Relaxed structures from a DFT study of Ti(HCl)(NH2)CpCl2 adsorbed on N/Ti-terminated TiN(100)

They can include metastable forms and reference structures, such as a clean host or a free molecule. Learned potentials proposed many of the starting structures, and made any amorphous part.

A slab (C5Cl3H8N61Ti61, net moment 0.8 μB), relaxed in rev-vdW-DF2 with the first 60 atoms held:
138
Lattice="12.3329 0 0 -5.8037 10.882 0 0 0 25" pbc="T T F"
N 0.01 0 6
Ti 7.627 0.363 6
N 2.912 0.726 6
Ti 10.529 1.088 6
N 5.814 1.451 6
Ti 1.098 1.814 6
N 8.716 2.176 6
Ti 4 2.539 6
N -0.715 2.902 6
Ti 6.902 3.265 6
N 2.186 3.627 6
Ti 9.804 3.99 6
N 5.088 4.353 6
Ti 0.373 4.715 6
N 7.99 5.078 6
Ti 3.275 5.441 6
N -1.441 5.804 6
Ti 6.177 6.167 6
N 1.461 6.529 6
Ti -3.255 6.892 6
N 4.363 7.255 6
Ti -0.353 7.617 6
N 7.265 7.98 6
Ti 2.549 8.343 6
N -2.166 8.706 6
Ti 5.451 9.068 6
N 0.736 9.431 6
Ti -3.98 9.794 6
N 3.637 10.156 6
Ti -1.078 10.519 6
Ti 0.01 0 8.115
N 7.627 0.363 8.115
Ti 2.912 0.726 8.115
N 10.529 1.088 8.115
Ti 5.814 1.451 8.115
N 1.098 1.814 8.115
Ti 8.716 2.176 8.115
N 4 2.539 8.115
Ti -0.715 2.902 8.115
N 6.902 3.265 8.115
Ti 2.186 3.627 8.115
N 9.804 3.99 8.115
Ti 5.088 4.353 8.115
N 0.373 4.715 8.115
Ti 7.99 5.078 8.115
N 3.275 5.441 8.115
Ti -1.441 5.804 8.115
N 6.177 6.167 8.115
Ti 1.461 6.529 8.115
N -3.255 6.892 8.115
Ti 4.363 7.255 8.115
N -0.353 7.617 8.115
Ti 7.265 7.98 8.115
N 2.549 8.343 8.115
Ti -2.166 8.706 8.115
N 5.451 9.068 8.115
Ti 0.736 9.431 8.115
N -3.98 9.794 8.115
Ti 3.637 10.156 8.115
N -1.078 10.519 8.115
N 0.012 0.009 10.242
Ti 7.626 0.357 10.225
N 2.909 0.73 10.242
Ti 10.538 1.108 10.214
N 5.811 1.456 10.242
Ti 1.097 1.844 10.226
N 8.719 2.179 10.243
Ti 3.982 2.552 10.221
Ti 6.907 3.26 10.215
Ti 9.829 3.998 10.232
N 5.086 4.354 10.241
N 7.99 5.075 10.243
Ti 3.246 5.426 10.232
Ti 6.173 6.17 10.213
Ti -3.242 6.882 10.229
N 4.36 7.251 10.241
Ti -0.347 7.597 10.23
N 7.264 7.979 10.24
Ti 2.538 8.327 10.223
N -2.164 8.704 10.245
Ti 5.452 9.073 10.211
N 0.734 9.423 10.245
Ti -3.982 9.794 10.222
N 3.641 10.159 10.241
Ti -1.071 10.518 10.222
N -0.712 2.907 10.255
N 2.181 3.629 10.259
Ti 0.374 4.713 10.273
N -1.434 5.804 10.266
N 1.456 6.523 10.256
Ti 2.917 0.74 12.228
Ti 5.811 1.468 12.232
Ti 8.715 2.178 12.237
Ti 5.084 4.357 12.229
Ti 7.962 5.076 12.236
Ti 4.387 7.27 12.233
Ti 7.251 7.972 12.232
Ti -2.244 8.756 12.229
Ti 0.78 9.512 12.229
Ti 3.655 10.158 12.228
Ti -5.787 10.874 12.236
N 10.522 1.068 12.336
Ti -0.713 2.868 12.342
Ti -1.515 5.714 12.335
Ti 1.566 6.493 12.323
N 2.563 8.364 12.345
N 7.634 0.373 12.401
N 1.107 1.795 12.351
N 4.013 2.532 12.378
N 6.897 3.265 12.383
Ti 2.176 3.608 12.407
N 9.775 3.973 12.36
N 0.364 4.719 12.393
N 3.303 5.439 12.362
N 6.177 6.166 12.389
N -3.273 6.9 12.361
N 5.451 9.071 12.386
N -3.986 9.798 12.4
N -1.078 10.526 12.388
N -0.36 7.663 12.494
H -0.344 7.529 13.525
N 2.141 3.641 14.609
Cl -0.757 2.623 14.853
H 2.195 2.658 14.899
H 3.03 4.074 14.886
Cl -1.537 5.848 14.886
Cl 1.677 6.673 14.853
Ti 0.525 4.596 15.573
H 0.293 2.255 17.502
H 2.699 3.462 17.478
C 0.471 3.324 17.568
C 1.736 3.96 17.551
H -1.602 4.169 17.613
C -0.529 4.334 17.631
C 1.526 5.357 17.605
H 2.298 6.119 17.568
C 0.126 5.593 17.653
H -0.356 6.567 17.656

A slab (C5Cl3H8N61Ti61, net moment 1 μB), relaxed in rev-vdW-DF2 with the first 60 atoms held:
138
Lattice="12.3329 0 0 -5.8037 10.882 0 0 0 25" pbc="T T F"
N 0.01 0 6
Ti 7.627 0.363 6
N 2.912 0.726 6
Ti 10.529 1.088 6
N 5.814 1.451 6
Ti 1.098 1.814 6
N 8.716 2.176 6
Ti 4 2.539 6
N -0.715 2.902 6
Ti 6.902 3.265 6
N 2.186 3.627 6
Ti 9.804 3.99 6
N 5.088 4.353 6
Ti 0.373 4.715 6
N 7.99 5.078 6
Ti 3.275 5.441 6
N -1.441 5.804 6
Ti 6.177 6.167 6
N 1.461 6.529 6
Ti -3.255 6.892 6
N 4.363 7.255 6
Ti -0.353 7.617 6
N 7.265 7.98 6
Ti 2.549 8.343 6
N -2.166 8.706 6
Ti 5.451 9.068 6
N 0.736 9.431 6
Ti -3.98 9.794 6
N 3.637 10.156 6
Ti -1.078 10.519 6
Ti 0.01 0 8.115
N 7.627 0.363 8.115
Ti 2.912 0.726 8.115
N 10.529 1.088 8.115
Ti 5.814 1.451 8.115
N 1.098 1.814 8.115
Ti 8.716 2.176 8.115
N 4 2.539 8.115
Ti -0.715 2.902 8.115
N 6.902 3.265 8.115
Ti 2.186 3.627 8.115
N 9.804 3.99 8.115
Ti 5.088 4.353 8.115
N 0.373 4.715 8.115
Ti 7.99 5.078 8.115
N 3.275 5.441 8.115
Ti -1.441 5.804 8.115
N 6.177 6.167 8.115
Ti 1.461 6.529 8.115
N -3.255 6.892 8.115
Ti 4.363 7.255 8.115
N -0.353 7.617 8.115
Ti 7.265 7.98 8.115
N 2.549 8.343 8.115
Ti -2.166 8.706 8.115
N 5.451 9.068 8.115
Ti 0.736 9.431 8.115
N -3.98 9.794 8.115
Ti 3.637 10.156 8.115
N -1.078 10.519 8.115
Ti 7.624 0.367 10.219
Ti 10.548 1.078 10.227
N 5.809 1.449 10.245
Ti 1.099 1.783 10.238
N 8.718 2.175 10.245
Ti 3.992 2.525 10.223
N -0.712 2.9 10.245
Ti 6.899 3.267 10.217
N 2.185 3.62 10.246
Ti 9.799 3.991 10.219
N 5.088 4.354 10.245
Ti 0.378 4.716 10.219
N 7.99 5.083 10.246
Ti 3.277 5.441 10.218
N -1.444 5.805 10.245
Ti 6.187 6.183 10.222
N 1.462 6.529 10.244
Ti -3.263 6.913 10.236
N 4.368 7.26 10.246
Ti -0.358 7.62 10.226
Ti 2.551 8.338 10.22
N -2.172 8.709 10.249
Ti 5.48 9.082 10.236
N 0.733 9.433 10.244
N 3.64 10.155 10.244
Ti -1.099 10.516 10.236
N 2.908 0.719 10.25
N 7.268 7.985 10.257
Ti -3.992 9.796 10.272
N -5.79 10.88 10.261
Ti 5.819 1.453 12.236
Ti 8.712 2.18 12.234
Ti -0.718 2.906 12.231
Ti 2.186 3.636 12.236
Ti 5.089 4.352 12.232
Ti 7.992 5.077 12.238
Ti -1.439 5.797 12.234
Ti 1.462 6.53 12.236
Ti 4.359 7.253 12.238
Ti 0.741 9.432 12.234
Ti 3.63 10.157 12.229
Ti 2.916 0.74 12.307
N 6.167 6.149 12.348
Ti 7.257 7.969 12.338
Ti -2.156 8.693 12.285
N 7.628 0.364 12.391
N 10.512 1.098 12.371
N 1.094 1.833 12.372
N 4.008 2.553 12.361
N 6.902 3.265 12.389
N 9.804 3.989 12.39
N 0.373 4.716 12.39
N 3.275 5.441 12.389
N -3.245 6.875 12.37
N -0.341 7.61 12.375
N 2.548 8.343 12.39
N 5.429 9.068 12.357
N -3.967 9.789 12.412
N -1.059 10.522 12.368
Ti -5.789 10.875 12.392
N 12.244 0.047 14.624
H -0.113 1.052 14.833
H 5.493 10.58 14.814
Cl 2.983 0.866 14.948
Cl 7.03 7.797 14.89
H -2.011 10.182 15.001
Cl -1.992 8.759 15.059
Ti -4.451 9.908 15.692
H 11.496 0.33 17.443
H 1.633 1.384 17.601
H 5.916 8.534 17.561
C 6.731 9.246 17.645
C 6.615 10.654 17.58
C 1.385 0.328 17.663
H -3.807 7.92 17.823
C -4.222 8.923 17.779
C -3.488 10.14 17.79
H -2.408 10.24 17.87
